Relaxed structures: In0.125Al0.8125Ga0.0625As0.875Sb0.125/Al0.25Ga0.75As on GaAs(001)

Each layer is strained to the substrate's lattice, and an alloy is one quasirandom cell.

Bulk In0.125Al0.8125Ga0.0625As0.875Sb0.125, strained in its (001) plane (13 Al, 14 As, 1 Ga, 2 In and 2 Sb atoms), relaxed in r2SCAN+rVV10:
32
Lattice="7.9917 0 0 0 7.9917 0 0 0 11.7979" pbc="T T T"
Al 7.985 0.004 0.705
Al 4.016 4.008 0.716
Al 7.978 3.993 0.697
Ga 3.995 7.98 0.733
As 1.978 4.071 2.077
As 1.973 7.925 2.092
As 6.013 0.023 2.18
As 6.023 3.975 2.166
Al 1.881 6.002 3.548
In 1.982 1.997 3.643
Al 6.107 5.987 3.572
Al 6.02 2.01 3.662
Sb 3.977 5.93 5.047
As 4.085 2.065 5.135
As 0.015 6.02 5.133
As 7.912 1.976 5.224
Al 0.074 4.012 6.567
Al 3.895 3.917 6.66
Al 7.989 7.979 6.663
In 4.015 0.057 6.756
As 1.964 3.978 8.145
As 1.885 0.005 8.227
As 6.124 0.003 8.246
Sb 6.002 3.997 8.154
Al 1.97 2.003 9.63
Al 1.983 5.979 9.614
Al 6.02 1.924 9.72
Al 6.008 6.072 9.703
As 0.021 1.998 11.107
As 3.978 1.987 11.087
As 0.01 5.994 11.091
As 3.988 6.004 11.069

A superlattice of the two layers (26 Al, 45 As, 19 Ga, 3 In and 3 Sb atoms), relaxed in r2SCAN:
96
Lattice="7.9917 0 0 0 7.9917 0 0 0 34.6677" pbc="T T T"
Al 7.955 0.013 0.689
Al 7.969 3.988 0.681
Ga 4.039 7.978 0.744
Al 4.028 4.012 0.765
As 1.963 4.07 2.078
As 1.971 7.926 2.056
As 6.028 0.027 2.213
As 6.042 3.975 2.19
Al 1.873 6.013 3.535
In 1.979 1.985 3.637
Al 6.118 5.986 3.59
Al 6.026 2.014 3.685
Sb 3.97 5.929 5.039
As 4.079 2.062 5.139
As 0.024 6.024 5.143
As 7.921 1.975 5.236
Al 0.078 4.014 6.573
Al 3.891 3.919 6.659
Al 0 7.98 6.673
In 4.015 0.05 6.759
As 1.964 3.98 8.148
As 1.885 0.004 8.233
Sb 6.001 3.999 8.154
As 6.125 0.003 8.253
Al 1.967 2.005 9.63
Al 1.978 5.978 9.617
Al 6.022 1.926 9.722
Al 6.012 6.072 9.709
As 0.023 2 11.113
As 3.974 1.985 11.079
As 0.013 5.989 11.104
As 3.984 6.006 11.062
Al 0.005 0.004 12.509
Al 4.01 4.007 12.494
Al 7.976 3.989 12.515
Ga 3.981 7.979 12.525
As 1.995 4.065 13.877
As 1.977 7.926 13.917
As 6.005 0.023 13.951
As 5.994 3.971 13.957
Al 6.082 5.993 15.339
Al 5.989 1.997 15.437
Al 1.9 5.982 15.359
In 2.006 2.012 15.468
Sb 3.997 5.992 16.886
As 7.98 5.994 16.875
As 4.101 1.998 16.989
As 7.884 1.998 16.965
Al 7.972 7.976 18.343
Ga 4.014 0.06 18.441
Ga 4.013 3.935 18.442
Ga 7.964 4.009 18.35
As 1.969 0.015 19.788
As 1.971 3.982 19.791
As 6.011 4 19.838
As 6.02 7.988 19.83
Al 1.974 1.996 21.22
Ga 6.019 1.996 21.245
Al 1.994 5.996 21.193
Ga 5.994 5.997 21.249
As 3.99 1.999 22.621
As 0.012 5.994 22.639
As 3.982 5.994 22.63
As 0.008 1.997 22.668
Ga 3.995 0.001 24.046
Ga 3.995 3.995 24.045
Ga 0.001 4.003 24.063
Ga 0.001 7.984 24.066
As 2.002 0.002 25.474
As 2.003 3.995 25.471
As 5.99 3.998 25.468
As 5.99 7.989 25.47
Al 1.997 2.001 26.884
Ga 5.994 2 26.884
Ga 2 5.992 26.881
Ga 5.993 5.992 26.886
As 0.004 1.996 28.301
As 3.993 1.999 28.295
As 0.002 5.997 28.304
As 3.995 5.994 28.298
Al 0.007 0.004 29.723
Ga 3.996 0 29.71
Ga 0.006 3.995 29.719
Ga 3.994 3.997 29.71
As 2.006 -0.001 31.143
As 5.991 0.005 31.122
As 2.008 3.999 31.148
As 5.989 3.994 31.122
Ga 5.979 1.999 32.544
Ga 5.989 5.995 32.527
Al 2.017 1.995 32.559
Al 2.007 5.999 32.568
As 7.987 1.998 33.939
As 4.005 2.007 34.008
As 4.023 5.987 33.979
As 7.971 5.999 33.953
